Relaxed structures from a DFT study of butanal adsorbed on TiN(111), with a full layer of NH in the places of the next N

They can include metastable forms and reference structures, such as a clean host or a free molecule. Learned potentials proposed many of the starting structures, and made any amorphous part.

A slab (C4H20N48O13Ti48), relaxed in r2SCAN+rVV10 with the first 48 atoms held:
133
Lattice="10.3475 0 0 -5.1737 8.9612 0 0 0 31" pbc="T T F"
O 1.725 0 5
O 6.898 0 5
O -0.862 1.494 5
O 4.311 1.494 5
O 1.725 2.987 5
O 6.898 2.987 5
O -0.862 4.481 5
O 4.311 4.481 5
O -3.449 5.974 5
O 1.725 5.974 5
O -0.862 7.468 5
O 4.311 7.468 5
Ti 3.449 0 5.95
Ti 8.623 0 5.95
Ti 0.862 1.494 5.95
Ti 6.036 1.494 5.95
Ti -1.725 2.987 5.95
Ti 3.449 2.987 5.95
Ti 0.862 4.481 5.95
Ti 6.036 4.481 5.95
Ti -1.725 5.974 5.95
Ti 3.449 5.974 5.95
Ti -4.311 7.468 5.95
Ti 0.862 7.468 5.95
N 0 0 7.17
N 5.174 0 7.17
N 2.587 1.494 7.17
N 7.761 1.494 7.17
N 0 2.987 7.17
N 5.174 2.987 7.17
N -2.587 4.481 7.17
N 2.587 4.481 7.17
N 0 5.974 7.17
N 5.174 5.974 7.17
N -2.587 7.468 7.17
N 2.587 7.468 7.17
Ti 1.725 0 8.389
Ti 6.898 0 8.389
Ti -0.862 1.494 8.389
Ti 4.311 1.494 8.389
Ti 1.725 2.987 8.389
Ti 6.898 2.987 8.389
Ti -0.862 4.481 8.389
Ti 4.311 4.481 8.389
Ti -3.449 5.974 8.389
Ti 1.725 5.974 8.389
Ti -0.862 7.468 8.389
Ti 4.311 7.468 8.389
N 3.449 0 9.61
N 8.623 0 9.61
N 0.862 1.494 9.61
N 6.036 1.494 9.611
N -1.725 2.987 9.612
N 3.45 2.988 9.61
N 0.862 4.481 9.611
N 6.037 4.481 9.612
N -1.725 5.974 9.611
N 3.449 5.975 9.611
N -4.311 7.467 9.61
N 0.862 7.468 9.611
Ti -0.002 0.003 10.832
Ti 5.173 0.001 10.834
Ti 2.588 1.497 10.83
Ti 7.76 1.493 10.836
Ti 0.002 2.986 10.834
Ti 5.174 2.987 10.836
Ti -2.587 4.482 10.841
Ti 2.587 4.481 10.833
Ti 0.002 5.974 10.837
Ti 5.174 5.975 10.837
Ti -2.586 7.467 10.835
Ti 2.588 7.469 10.834
N 1.724 0.002 12.044
N 1.724 5.974 12.05
N 6.9 0.001 12.053
N -0.861 1.492 12.052
N 4.312 1.495 12.05
N 1.725 2.987 12.051
N 6.898 2.987 12.053
N -0.862 4.483 12.053
N 4.311 4.479 12.052
N -3.448 5.974 12.056
N -0.862 7.467 12.052
N 4.311 7.47 12.05
Ti 3.455 0.008 13.275
Ti 8.633 0 13.293
Ti 0.866 1.492 13.281
Ti 6.044 1.5 13.287
Ti -1.718 2.989 13.281
Ti 3.447 2.989 13.286
Ti 0.86 4.484 13.283
Ti 6.036 4.484 13.292
Ti -1.725 5.988 13.299
Ti 3.443 5.975 13.275
Ti -4.309 7.468 13.28
Ti 0.865 7.476 13.282
N -2.586 4.48 14.349
N 5.176 0.003 14.354
N 2.586 1.49 14.357
N 7.764 1.496 14.358
N 0 2.988 14.354
N 5.174 2.989 14.361
N 2.585 4.482 14.357
N 0.002 5.976 14.358
N 5.171 5.975 14.351
N -2.585 7.476 14.35
N 2.588 7.466 14.357
N -5.169 8.96 14.358
H 2.562 1.444 15.37
H 7.769 1.469 15.372
H 5.145 2.945 15.374
H 0.016 2.954 15.368
H -2.556 4.438 15.359
H 2.571 4.46 15.371
H 0.04 5.968 15.372
H 5.077 5.971 15.36
H 2.576 7.462 15.372
H -2.642 7.592 15.357
H -5.099 8.944 15.371
H -0.028 8.951 15.368
H -1.776 6.105 16.644
H 6.388 4.892 16.933
H -1.695 3.616 17.108
O -3.777 7.957 17.277
H 4.934 6.81 17.532
C 6.045 6.887 17.481
C -2.057 5.7 17.621
C 6.776 5.597 17.686
C -1.374 4.357 17.846
H -0.289 4.447 17.764
H -1.716 6.429 18.361
H 6.437 5.184 18.647
H -1.602 3.955 18.836

A slab (C4H20N48O13Ti48), relaxed in r2SCAN+rVV10 with the first 48 atoms held:
133
Lattice="10.3475 0 0 -5.1737 8.9612 0 0 0 31" pbc="T T F"
O 1.725 0 5
O 6.898 0 5
O -0.862 1.494 5
O 4.311 1.494 5
O 1.725 2.987 5
O 6.898 2.987 5
O -0.862 4.481 5
O 4.311 4.481 5
O -3.449 5.974 5
O 1.725 5.974 5
O -0.862 7.468 5
O 4.311 7.468 5
Ti 3.449 0 5.95
Ti 8.623 0 5.95
Ti 0.862 1.494 5.95
Ti 6.036 1.494 5.95
Ti -1.725 2.987 5.95
Ti 3.449 2.987 5.95
Ti 0.862 4.481 5.95
Ti 6.036 4.481 5.95
Ti -1.725 5.974 5.95
Ti 3.449 5.974 5.95
Ti -4.311 7.468 5.95
Ti 0.862 7.468 5.95
N 0 0 7.17
N 5.174 0 7.17
N 2.587 1.494 7.17
N 7.761 1.494 7.17
N 0 2.987 7.17
N 5.174 2.987 7.17
N -2.587 4.481 7.17
N 2.587 4.481 7.17
N 0 5.974 7.17
N 5.174 5.974 7.17
N -2.587 7.468 7.17
N 2.587 7.468 7.17
Ti 1.725 0 8.389
Ti 6.898 0 8.389
Ti -0.862 1.494 8.389
Ti 4.311 1.494 8.389
Ti 1.725 2.987 8.389
Ti 6.898 2.987 8.389
Ti -0.862 4.481 8.389
Ti 4.311 4.481 8.389
Ti -3.449 5.974 8.389
Ti 1.725 5.974 8.389
Ti -0.862 7.468 8.389
Ti 4.311 7.468 8.389
N 3.45 0.001 9.609
N 8.623 0.001 9.611
N 0.862 1.494 9.61
N 6.036 1.494 9.613
N -1.725 2.987 9.612
N 3.45 2.987 9.611
N 0.862 4.48 9.611
N 6.036 4.48 9.611
N -1.724 5.973 9.61
N 3.449 5.974 9.61
N -4.312 7.467 9.609
N 0.863 7.469 9.61
Ti 0.001 0.001 10.831
Ti 2.588 1.493 10.833
Ti 7.761 1.495 10.842
Ti 0.003 2.987 10.837
Ti 5.176 2.989 10.841
Ti -2.587 4.479 10.839
Ti 2.588 4.482 10.835
Ti 0.002 5.975 10.832
Ti 5.172 5.976 10.833
Ti -2.586 7.471 10.828
Ti 2.586 7.467 10.832
Ti -0.002 8.96 10.834
N 1.726 0.001 12.049
N 6.897 5.974 12.045
N -0.861 7.47 12.048
N 4.311 7.467 12.048
N -0.862 1.495 12.054
N 4.311 1.491 12.052
N 1.724 2.987 12.051
N 6.9 2.988 12.063
N -0.861 4.479 12.051
N 4.313 4.482 12.055
N 1.726 5.975 12.052
N 1.724 8.96 12.05
Ti 3.451 0.003 13.289
Ti 0.859 1.495 13.283
Ti 6.037 1.497 13.29
Ti -1.727 2.993 13.305
Ti 3.439 2.989 13.277
Ti 0.86 4.489 13.285
Ti 6.035 4.482 13.298
Ti -1.717 5.988 13.265
Ti 3.457 5.973 13.288
Ti -4.301 7.468 13.272
Ti 0.872 7.474 13.284
Ti 3.46 8.957 13.275
N -2.585 4.49 14.348
N 5.176 0.001 14.36
N 2.585 1.495 14.358
N 7.762 1.487 14.354
N 0 2.99 14.359
N 5.167 2.985 14.357
N 2.585 4.479 14.357
N -0.001 5.977 14.353
N 5.178 5.976 14.359
N -2.586 7.465 14.354
N 2.591 7.47 14.357
N -5.173 8.959 14.353
H -2.541 4.643 15.347
H 7.783 1.356 15.358
H 2.566 1.467 15.372
H 0.039 2.977 15.371
H 5.067 2.951 15.365
H 2.573 4.478 15.371
H -0.022 5.992 15.368
H 5.222 6.047 15.37
H -2.618 7.413 15.367
H 2.594 7.451 15.372
H -5.142 8.904 15.366
H -0.02 8.929 15.374
H 6.967 2.757 16.57
H 9.297 1.631 16.867
H -1.305 4.128 16.95
H 5.239 4.392 17.312
C 6.338 4.552 17.4
O 6.793 5.672 17.377
C 7.147 3.299 17.512
C -1.713 3.501 17.749
C -0.958 2.18 17.808
H 0.107 2.339 17.99
H 6.689 2.674 18.291
H 9.01 1.539 18.608
H -1.57 4.065 18.675

A slab (C4H20N48O13Ti48), relaxed in r2SCAN+rVV10 with the first 48 atoms held:
133
Lattice="10.3475 0 0 -5.1737 8.9612 0 0 0 31" pbc="T T F"
O 1.725 0 5
O 6.898 0 5
O -0.862 1.494 5
O 4.311 1.494 5
O 1.725 2.987 5
O 6.898 2.987 5
O -0.862 4.481 5
O 4.311 4.481 5
O -3.449 5.974 5
O 1.725 5.974 5
O -0.862 7.468 5
O 4.311 7.468 5
Ti 3.449 0 5.95
Ti 8.623 0 5.95
Ti 0.862 1.494 5.95
Ti 6.036 1.494 5.95
Ti -1.725 2.987 5.95
Ti 3.449 2.987 5.95
Ti 0.862 4.481 5.95
Ti 6.036 4.481 5.95
Ti -1.725 5.974 5.95
Ti 3.449 5.974 5.95
Ti -4.311 7.468 5.95
Ti 0.862 7.468 5.95
N 0 0 7.17
N 5.174 0 7.17
N 2.587 1.494 7.17
N 7.761 1.494 7.17
N 0 2.987 7.17
N 5.174 2.987 7.17
N -2.587 4.481 7.17
N 2.587 4.481 7.17
N 0 5.974 7.17
N 5.174 5.974 7.17
N -2.587 7.468 7.17
N 2.587 7.468 7.17
Ti 1.725 0 8.389
Ti 6.898 0 8.389
Ti -0.862 1.494 8.389
Ti 4.311 1.494 8.389
Ti 1.725 2.987 8.389
Ti 6.898 2.987 8.389
Ti -0.862 4.481 8.389
Ti 4.311 4.481 8.389
Ti -3.449 5.974 8.389
Ti 1.725 5.974 8.389
Ti -0.862 7.468 8.389
Ti 4.311 7.468 8.389
N 3.449 0.001 9.609
N 8.623 0 9.612
N 0.862 1.494 9.611
N 6.036 1.494 9.612
N -1.724 2.986 9.612
N 3.45 2.988 9.611
N 0.862 4.481 9.61
N 6.036 4.48 9.61
N -1.724 5.974 9.609
N 3.449 5.975 9.611
N -4.312 7.468 9.61
N 0.863 7.468 9.611
Ti -0.001 0.002 10.836
Ti 5.172 0.002 10.835
Ti 2.589 1.495 10.833
Ti 7.761 1.492 10.841
Ti 0.003 2.988 10.838
Ti 5.175 2.99 10.836
Ti -2.587 4.483 10.834
Ti 2.586 4.482 10.834
Ti -0.002 5.973 10.833
Ti 5.173 5.973 10.832
Ti -2.583 7.469 10.829
Ti 2.586 7.468 10.838
N 1.726 0.002 12.046
N -3.448 5.973 12.047
N 1.725 5.973 12.05
N 6.9 0 12.055
N -0.862 1.492 12.059
N 4.311 1.494 12.052
N 1.725 2.987 12.052
N 6.898 2.989 12.053
N -0.862 4.482 12.051
N 4.312 4.481 12.053
N -0.864 7.468 12.05
N 4.309 7.469 12.051
Ti 3.443 0.001 13.285
Ti 8.631 0.002 13.309
Ti 0.86 1.499 13.29
Ti 6.032 1.495 13.284
Ti -1.721 2.996 13.283
Ti 3.447 2.988 13.282
Ti 0.868 4.492 13.282
Ti 6.04 4.481 13.291
Ti -1.722 5.981 13.284
Ti 3.461 5.973 13.285
Ti -4.307 7.465 13.262
Ti 0.863 7.475 13.276
N 7.758 1.496 14.35
N 5.173 0 14.356
N 2.584 1.492 14.359
N 0.001 2.994 14.356
N 5.175 2.985 14.358
N -2.585 4.482 14.36
N 2.587 4.483 14.358
N 0.003 5.978 14.357
N 5.178 5.974 14.353
N -2.591 7.468 14.354
N 2.59 7.465 14.357
N -5.167 8.96 14.35
H 2.573 1.473 15.374
H 7.732 1.539 15.36
H 0.017 3.027 15.369
H 5.149 2.991 15.372
H -2.592 4.499 15.374
H 2.591 4.461 15.372
H -0.023 5.971 15.371
H 5.215 6.032 15.366
H 2.513 7.371 15.363
H -2.649 7.456 15.368
H -5.066 8.845 15.353
H -0.047 8.947 15.369
H -0.755 1.374 16.593
H 7.489 0.057 16.932
H 7.48 2.663 17.131
O 5.081 7.669 17.285
H 3.273 6.818 17.522
C 3.891 7.744 17.476
C 9.135 1.325 17.586
C 8.303 0.057 17.673
H -1.433 3.48 17.742
C 8.307 2.578 17.841
H -0.387 1.262 18.3
H 2.616 8.933 18.643
H 7.878 2.575 18.846

A slab (C4H20N48O13Ti48), relaxed in r2SCAN+rVV10 with the first 48 atoms held:
133
Lattice="10.3475 0 0 -5.1737 8.9612 0 0 0 31" pbc="T T F"
O 1.725 0 5
O 6.898 0 5
O -0.862 1.494 5
O 4.311 1.494 5
O 1.725 2.987 5
O 6.898 2.987 5
O -0.862 4.481 5
O 4.311 4.481 5
O -3.449 5.974 5
O 1.725 5.974 5
O -0.862 7.468 5
O 4.311 7.468 5
Ti 3.449 0 5.95
Ti 8.623 0 5.95
Ti 0.862 1.494 5.95
Ti 6.036 1.494 5.95
Ti -1.725 2.987 5.95
Ti 3.449 2.987 5.95
Ti 0.862 4.481 5.95
Ti 6.036 4.481 5.95
Ti -1.725 5.974 5.95
Ti 3.449 5.974 5.95
Ti -4.311 7.468 5.95
Ti 0.862 7.468 5.95
N 0 0 7.17
N 5.174 0 7.17
N 2.587 1.494 7.17
N 7.761 1.494 7.17
N 0 2.987 7.17
N 5.174 2.987 7.17
N -2.587 4.481 7.17
N 2.587 4.481 7.17
N 0 5.974 7.17
N 5.174 5.974 7.17
N -2.587 7.468 7.17
N 2.587 7.468 7.17
Ti 1.725 0 8.389
Ti 6.898 0 8.389
Ti -0.862 1.494 8.389
Ti 4.311 1.494 8.389
Ti 1.725 2.987 8.389
Ti 6.898 2.987 8.389
Ti -0.862 4.481 8.389
Ti 4.311 4.481 8.389
Ti -3.449 5.974 8.389
Ti 1.725 5.974 8.389
Ti -0.862 7.468 8.389
Ti 4.311 7.468 8.389
N 3.449 0 9.611
N 8.623 0 9.609
N 0.863 1.494 9.609
N 6.036 1.494 9.609
N -1.724 2.988 9.61
N 3.449 2.988 9.611
N 0.862 4.482 9.611
N 6.036 4.481 9.611
N -1.724 5.975 9.612
N 3.449 5.974 9.611
N -4.31 7.467 9.611
N 0.862 7.467 9.612
Ti 0 0.002 10.831
Ti 5.175 0.003 10.836
Ti 2.585 1.495 10.833
Ti 7.759 1.491 10.828
Ti 0.002 2.989 10.833
Ti 5.173 2.986 10.832
Ti -2.586 4.484 10.837
Ti 2.587 4.483 10.835
Ti 0.001 5.975 10.84
Ti 5.175 5.974 10.837
Ti -2.585 7.468 10.84
Ti 2.59 7.47 10.834
N 1.724 0.001 12.05
N -0.861 1.491 12.044
N 6.896 2.986 12.044
N 6.9 0.002 12.051
N 4.313 1.495 12.05
N 1.725 2.988 12.053
N -0.86 4.484 12.055
N 4.311 4.481 12.051
N -3.447 5.976 12.057
N 1.725 5.973 12.053
N -0.863 7.466 12.055
N 4.311 7.469 12.052
Ti 3.459 0.007 13.278
Ti 8.624 0.007 13.284
Ti 0.871 1.493 13.282
Ti 6.047 1.502 13.288
Ti -1.718 2.988 13.263
Ti 3.455 2.99 13.282
Ti 0.861 4.475 13.295
Ti 6.034 4.489 13.281
Ti -1.726 5.976 13.31
Ti 3.443 5.979 13.286
Ti -4.314 7.472 13.286
Ti 0.864 7.475 13.277
N 7.758 4.475 14.344
N 0.002 0.003 14.36
N 5.176 0.003 14.354
N 2.591 1.492 14.355
N 7.766 1.5 14.356
N 0 2.981 14.351
N 5.179 2.991 14.358
N 2.587 4.481 14.359
N 0.002 5.975 14.361
N 5.169 5.974 14.354
N -2.586 7.474 14.357
N 2.585 7.469 14.356
H 7.717 4.321 15.343
H 5.186 0.011 15.368
H 10.314 0.024 15.374
H 2.576 1.493 15.369
H 7.798 1.539 15.37
H -0.073 2.891 15.359
H 5.175 2.966 15.373
H 2.594 4.459 15.374
H 0.088 6.002 15.371
H 5.141 5.963 15.367
H 2.59 7.484 15.371
H -2.618 7.567 15.366
H -1.768 6.173 16.641
H -4.104 7.242 16.949
H 6.52 4.746 16.986
H -0.026 4.516 17.263
O -1.562 3.217 17.362
C -1.12 4.341 17.387
C -1.938 5.583 17.555
C 6.926 5.362 17.794
C 6.158 6.675 17.881
H 5.095 6.503 18.064
H -1.477 6.175 18.359
H 6.792 4.779 18.71
H -3.812 7.305 18.689

A slab (C4H20N48O13Ti48), relaxed in rev-vdW-DF2 with the first 48 atoms held:
133
Lattice="10.362 0 0 -5.181 8.9737 0 0 0 31.0434" pbc="T T F"
O 1.727 0 5.007
O 6.908 0 5.007
O -0.863 1.496 5.007
O 4.317 1.496 5.007
O 1.727 2.991 5.007
O 6.908 2.991 5.007
O -0.863 4.487 5.007
O 4.317 4.487 5.007
O -3.454 5.982 5.007
O 1.727 5.982 5.007
O -0.863 7.479 5.007
O 4.317 7.479 5.007
Ti 3.454 0 5.958
Ti 8.635 0 5.958
Ti 0.863 1.496 5.958
Ti 6.045 1.496 5.958
Ti -1.727 2.991 5.958
Ti 3.454 2.991 5.958
Ti 0.863 4.487 5.958
Ti 6.045 4.487 5.958
Ti -1.727 5.982 5.958
Ti 3.454 5.982 5.958
Ti -4.317 7.479 5.958
Ti 0.863 7.479 5.958
N 0 0 7.18
N 5.181 0 7.18
N 2.591 1.496 7.18
N 7.772 1.496 7.18
N 0 2.991 7.18
N 5.181 2.991 7.18
N -2.591 4.487 7.18
N 2.591 4.487 7.18
N 0 5.982 7.18
N 5.181 5.982 7.18
N -2.591 7.479 7.18
N 2.591 7.479 7.18
Ti 1.727 0 8.401
Ti 6.908 0 8.401
Ti -0.863 1.496 8.401
Ti 4.317 1.496 8.401
Ti 1.727 2.991 8.401
Ti 6.908 2.991 8.401
Ti -0.863 4.487 8.401
Ti 4.317 4.487 8.401
Ti -3.454 5.982 8.401
Ti 1.727 5.982 8.401
Ti -0.863 7.479 8.401
Ti 4.317 7.479 8.401
N 3.454 0 9.623
N 8.635 0.001 9.623
N 0.864 1.496 9.623
N 6.045 1.497 9.624
N -1.727 2.992 9.625
N 3.455 2.993 9.623
N 0.863 4.488 9.624
N 6.045 4.487 9.625
N -1.727 5.982 9.624
N 3.454 5.983 9.624
N -4.317 7.478 9.623
N 0.863 7.479 9.624
Ti -0.001 0.003 10.848
Ti 5.181 0.002 10.85
Ti 2.592 1.499 10.846
Ti 0.003 2.991 10.85
Ti 2.591 4.488 10.85
Ti 2.591 7.481 10.85
Ti 7.772 1.495 10.851
Ti 5.181 2.992 10.852
Ti -2.59 4.489 10.856
Ti 0.002 5.983 10.852
Ti 5.182 5.984 10.852
Ti -2.589 7.479 10.851
N 1.727 0.002 12.061
N 6.91 0.001 12.069
N -0.863 1.495 12.068
N 4.318 1.497 12.066
N 1.728 2.991 12.067
N 6.907 2.991 12.069
N -0.863 4.489 12.069
N 4.317 4.486 12.068
N -3.453 5.983 12.071
N 1.726 5.983 12.066
N -0.863 7.478 12.068
N 4.317 7.48 12.066
Ti 3.459 0.006 13.291
Ti 8.645 -0.001 13.307
Ti 0.867 1.494 13.296
Ti 6.051 1.501 13.301
Ti -1.721 2.991 13.296
Ti 3.451 2.993 13.301
Ti 0.86 4.489 13.299
Ti 6.043 4.49 13.306
Ti -1.728 5.994 13.314
Ti 3.447 5.983 13.291
Ti -4.315 7.478 13.294
Ti 0.866 7.486 13.297
N 5.183 0.003 14.38
N 2.59 1.493 14.382
N 7.774 1.498 14.384
N 0 2.992 14.38
N 5.181 2.993 14.386
N -2.59 4.486 14.374
N 2.589 4.489 14.383
N 0.001 5.985 14.384
N 5.179 5.984 14.376
N -2.589 7.485 14.377
N 2.592 7.476 14.384
N -5.176 8.972 14.384
H 2.57 1.454 15.406
H 7.779 1.471 15.407
H 0.014 2.96 15.403
H 5.152 2.953 15.409
H 7.794 4.444 15.393
H 2.576 4.472 15.406
H 0.034 5.987 15.407
H 5.098 5.992 15.395
H 2.58 7.474 15.407
H -2.637 7.585 15.396
H -5.11 8.958 15.406
H -0.024 8.966 15.404
H -1.786 6.026 16.774
H 6.349 4.842 17.033
H -1.766 3.519 17.183
O -3.779 7.915 17.36
C 6.038 6.851 17.586
C -2.093 5.607 17.747
H 4.918 6.795 17.652
C 6.747 5.542 17.797
H -0.349 4.303 17.908
C -1.446 4.238 17.956
H -1.737 6.318 18.51
H 6.387 5.13 18.76
H -1.715 3.811 18.934

A slab (C4H20N48O13Ti48), relaxed in vdW-DF2 with the first 48 atoms held:
133
Lattice="10.6041 0 0 -5.3021 9.1834 0 0 0 31.7688" pbc="T T F"
O 1.768 0 5.124
O 7.069 0 5.124
O -0.883 1.531 5.124
O 4.418 1.531 5.124
O 1.768 3.061 5.124
O 7.069 3.061 5.124
O -0.883 4.592 5.124
O 4.418 4.592 5.124
O -3.535 6.122 5.124
O 1.768 6.122 5.124
O -0.883 7.653 5.124
O 4.418 7.653 5.124
Ti 3.534 0 6.098
Ti 8.837 0 6.098
Ti 0.883 1.531 6.098
Ti 6.186 1.531 6.098
Ti -1.768 3.061 6.098
Ti 3.534 3.061 6.098
Ti 0.883 4.592 6.098
Ti 6.186 4.592 6.098
Ti -1.768 6.122 6.098
Ti 3.534 6.122 6.098
Ti -4.418 7.653 6.098
Ti 0.883 7.653 6.098
N 0 0 7.348
N 5.302 0 7.348
N 2.651 1.531 7.348
N 7.953 1.531 7.348
N 0 3.061 7.348
N 5.302 3.061 7.348
N -2.651 4.592 7.348
N 2.651 4.592 7.348
N 0 6.122 7.348
N 5.302 6.122 7.348
N -2.651 7.653 7.348
N 2.651 7.653 7.348
Ti 1.768 0 8.597
Ti 7.069 0 8.597
Ti -0.883 1.531 8.597
Ti 4.418 1.531 8.597
Ti 1.768 3.061 8.597
Ti 7.069 3.061 8.597
Ti -0.883 4.592 8.597
Ti 4.418 4.592 8.597
Ti -3.535 6.122 8.597
Ti 1.768 6.122 8.597
Ti -0.883 7.653 8.597
Ti 4.418 7.653 8.597
N 3.535 0 9.847
N 8.837 0.001 9.847
N 0.884 1.531 9.847
N 6.186 1.532 9.848
N -1.767 3.062 9.848
N 3.535 3.062 9.847
N 0.884 4.592 9.848
N 6.186 4.592 9.848
N -1.767 6.122 9.848
N 3.535 6.123 9.847
N -4.418 7.653 9.847
N 0.884 7.653 9.848
Ti -0.001 0.003 11.1
Ti 5.301 0.002 11.101
Ti 2.652 1.534 11.098
Ti 7.953 1.529 11.104
Ti 0.003 3.061 11.102
Ti 5.302 3.061 11.104
Ti -2.65 4.593 11.108
Ti 2.653 4.593 11.102
Ti 0.002 6.122 11.105
Ti 5.303 6.124 11.103
Ti -2.65 7.653 11.103
Ti 2.652 7.655 11.102
N 1.767 0.002 12.34
N 7.071 0 12.347
N -0.883 1.529 12.347
N 4.419 1.531 12.345
N 1.768 3.061 12.346
N 7.069 3.06 12.346
N -0.883 4.593 12.347
N 4.418 4.59 12.346
N -3.533 6.122 12.349
N 1.768 6.122 12.345
N -0.883 7.652 12.346
N 4.418 7.655 12.345
Ti 3.541 0.006 13.607
Ti 8.847 0 13.624
Ti 0.887 1.528 13.614
Ti 6.193 1.536 13.617
Ti -1.761 3.062 13.609
Ti 3.533 3.062 13.616
Ti 0.881 4.594 13.615
Ti 6.184 4.595 13.618
Ti -1.768 6.133 13.628
Ti 3.529 6.123 13.608
Ti -4.416 7.652 13.608
Ti 0.887 7.661 13.612
N 5.303 0.002 14.693
N 2.651 1.527 14.695
N 7.956 1.532 14.697
N 0.001 3.061 14.694
N 5.303 3.062 14.699
N -2.651 4.59 14.688
N 2.65 4.592 14.696
N 0.002 6.124 14.697
N 5.3 6.122 14.691
N -2.65 7.659 14.688
N 2.652 7.651 14.697
N -5.297 9.181 14.697
H 2.637 1.496 15.714
H 7.962 1.517 15.717
H 0.012 3.037 15.713
H 5.283 3.039 15.718
H 2.642 4.581 15.716
H 7.964 4.55 15.703
H 0.029 6.128 15.715
H 5.246 6.129 15.708
H 2.646 7.649 15.716
H -2.689 7.746 15.703
H -5.244 9.164 15.716
H -0.017 9.18 15.713
H -1.756 6.271 17.162
H 6.695 4.957 17.518
H -1.576 3.771 17.576
O -3.863 8.057 17.753
C 6.273 6.964 18.022
C -2.004 5.846 18.137
H 5.171 6.838 18.119
H -0.185 4.64 18.226
C 7.073 5.695 18.243
C -1.265 4.506 18.325
H -1.663 6.569 18.884
H 6.778 5.296 19.225
H -1.461 4.078 19.313
